Relaxed structures from a DFT study of these cases:
- pseudomorphic V on bare cubic TaN(100)
- V (Im-3m)

They can include metastable forms and reference structures, such as a clean host or a free molecule. Learned potentials proposed many of the starting structures, and made any amorphous part.

Whole layers (N3Ta3V, net moment 2.9 μB), relaxed in r2SCAN+rVV10 with the first 2 atoms held:
7
Lattice="3.1022 0 0 0 3.1022 0 0 0 26.5" pbc="T T F"
Ta 0 0 2
N 1.551 1.551 2
Ta 1.551 1.551 4.137
N 0 0 4.245
N 1.551 1.551 6.304
Ta 0 0 6.791
V 0 0 9.286

Whole layers (N3Ta3V), relaxed in r2SCAN+rVV10 with the first 2 atoms held:
7
Lattice="3.1022 0 0 0 3.1022 0 0 0 26.5" pbc="T T F"
Ta 0 0 2
N 1.551 1.551 2
N 0 0 4.038
Ta 1.551 1.551 4.25
Ta 0 0 6.374
N 1.551 1.551 7.261
V 0 1.551 8.45

Whole layers (N3Ta3V, net moment 1.8 μB), relaxed in PBEsol with the first 2 atoms held:
7
Lattice="3.1022 0 0 0 3.1022 0 0 0 26.5" pbc="T T F"
Ta 0 0 2
N 1.551 1.551 2
Ta 1.551 1.551 4.124
N 0 0 4.2
N 1.551 1.551 6.294
Ta 0 0 6.52
V 1.551 1.551 8.242

Whole layers (N3Ta3V, net moment 1.8 μB), relaxed in rev-vdW-DF2 with the first 2 atoms held:
7
Lattice="3.1022 0 0 0 3.1022 0 0 0 26.5" pbc="T T F"
Ta 0 0 2
N 1.551 1.551 2
Ta 1.551 1.551 4.138
N 0 0 4.242
N 1.551 1.551 6.334
Ta 0 0 6.61
V 1.551 1.551 8.333

Whole layers (N3Ta3V, net moment 2.1 μB), relaxed in RPBE with the first 2 atoms held:
7
Lattice="3.1022 0 0 0 3.1022 0 0 0 26.5" pbc="T T F"
Ta 0 0 2
N 1.551 1.551 2
Ta 1.551 1.551 4.152
N 0 0 4.287
N 1.551 1.551 6.394
Ta 0 0 6.721
V 1.551 1.551 8.462

Whole layers (N3Ta3V, net moment 2.5 μB), relaxed in r2SCAN+rVV10 with the first 2 atoms held:
7
Lattice="3.1022 0 0 0 3.1022 0 0 0 26.5" pbc="T T F"
Ta 0 0 2
N 1.551 1.551 2
Ta 1.551 1.551 4.118
N 0 0 4.252
N 1.551 1.551 6.303
Ta 0 0 6.666
V 1.551 1.551 8.382

Whole layers (N3Ta3V2, net moment 0.2 μB), relaxed in r2SCAN+rVV10 with the first 2 atoms held:
8
Lattice="3.1022 0 0 0 3.1022 0 0 0 26.5" pbc="T T F"
Ta 0 0 2
N 1.551 1.551 2
Ta 1.551 1.551 4.118
N 0 0 4.23
N 1.551 1.551 6.313
Ta 0 0 6.604
V 1.551 1.551 8.362
V 0 0 9.541

Whole layers (N3Ta3V2, net moment 0.9 μB), relaxed in r2SCAN+rVV10 with the first 2 atoms held:
8
Lattice="3.1022 0 0 0 3.1022 0 0 0 26.5" pbc="T T F"
Ta 0 0 2
N 1.551 1.551 2
N 0 0 4.02
Ta 1.551 1.551 4.348
Ta 0 0 6.371
N 1.551 1.551 6.791
V 0 1.551 8.558
V 1.551 0 10.008

Whole layers (N3Ta3V2, net moment 3 μB), relaxed in r2SCAN+rVV10 with the first 2 atoms held:
8
Lattice="3.1022 0 0 0 3.1022 0 0 0 26.5" pbc="T T F"
Ta 0 0 2
N 1.551 1.551 2
N 0 0 4.196
Ta 1.551 1.551 4.153
N 1.551 1.551 6.333
Ta 0 0 6.837
V 0 0 9.351
V 1.551 1.551 10.751

Whole layers (N3Ta3V2), relaxed in PBEsol with the first 2 atoms held:
8
Lattice="3.1022 0 0 0 3.1022 0 0 0 26.5" pbc="T T F"
Ta 0 0 2
N 1.551 1.551 2
Ta 1.551 1.551 4.123
N 0 0 4.176
N 1.551 1.551 6.307
Ta 0 0 6.506
V 1.551 1.551 8.3
V 0 0 9.393

Whole layers (N3Ta3V2), relaxed in rev-vdW-DF2 with the first 2 atoms held:
8
Lattice="3.1022 0 0 0 3.1022 0 0 0 26.5" pbc="T T F"
Ta 0 0 2
N 1.551 1.551 2
Ta 1.551 1.551 4.137
N 0 0 4.218
N 1.551 1.551 6.347
Ta 0 0 6.586
V 1.551 1.551 8.376
V 0 0 9.498

Whole layers (N3Ta3V2), relaxed in RPBE with the first 2 atoms held:
8
Lattice="3.1022 0 0 0 3.1022 0 0 0 26.5" pbc="T T F"
Ta 0 0 2
N 1.551 1.551 2
Ta 1.551 1.551 4.149
N 0 0 4.268
N 1.551 1.551 6.402
Ta 0 0 6.683
V 1.551 1.551 8.482
V 0 0 9.656

Whole layers (N3Ta3V3), relaxed in PBEsol with the first 2 atoms held:
9
Lattice="3.1022 0 0 0 3.1022 0 0 0 26.5" pbc="T T F"
Ta 0 0 2
N 1.551 1.551 2
Ta 1.55 1.55 4.124
N 3.101 3.101 4.197
N 1.55 1.55 6.31
Ta 3.101 3.101 6.517
V 1.549 1.549 8.315
V 3.1 3.1 9.658
V 1.55 1.55 10.895

Whole layers (N3Ta3V3), relaxed in rev-vdW-DF2 with the first 2 atoms held:
9
Lattice="3.1022 0 0 0 3.1022 0 0 0 26.5" pbc="T T F"
Ta 0 0 2
N 1.551 1.551 2
Ta 1.551 1.551 4.139
N 0 0 4.237
N 1.551 1.551 6.349
Ta 0 0 6.594
V 1.551 1.551 8.389
V 0 0 9.745
V 1.552 1.552 11.001

Whole layers (N3Ta3V3), relaxed in RPBE with the first 2 atoms held:
9
Lattice="3.1022 0 0 0 3.1022 0 0 0 26.5" pbc="T T F"
Ta 0 0 2
N 1.551 1.551 2
Ta 1.165 1.165 4.261
N 2.705 2.705 4.77
N 1.159 1.159 6.673
Ta 2.714 2.714 6.987
V 1.157 1.157 8.823
V 2.705 2.705 10.203
V 1.151 1.151 11.492

Whole layers (N3Ta3V3, net moment 0.2 μB), relaxed in r2SCAN+rVV10 with the first 2 atoms held:
9
Lattice="3.1022 0 0 0 3.1022 0 0 0 26.5" pbc="T T F"
Ta 0 0 2
N 1.551 1.551 2
Ta 1.551 1.551 4.12
N 0 0 4.238
N 1.551 1.551 6.315
Ta 0 0 6.608
V 1.551 1.551 8.359
V 0 0 9.719
V 1.551 1.551 10.993

Whole layers (N3Ta3V3, net moment 0.3 μB), relaxed in r2SCAN+rVV10 with the first 2 atoms held:
9
Lattice="3.1022 0 0 0 3.1022 0 0 0 26.5" pbc="T T F"
Ta 0 0 2
N 1.551 1.551 2
Ta 1.174 1.174 4.094
N 2.713 2.713 4.361
N 1.177 1.177 6.338
Ta 2.738 2.738 6.65
V 1.168 1.168 8.413
V 2.715 2.715 9.771
V 1.16 1.16 11.038
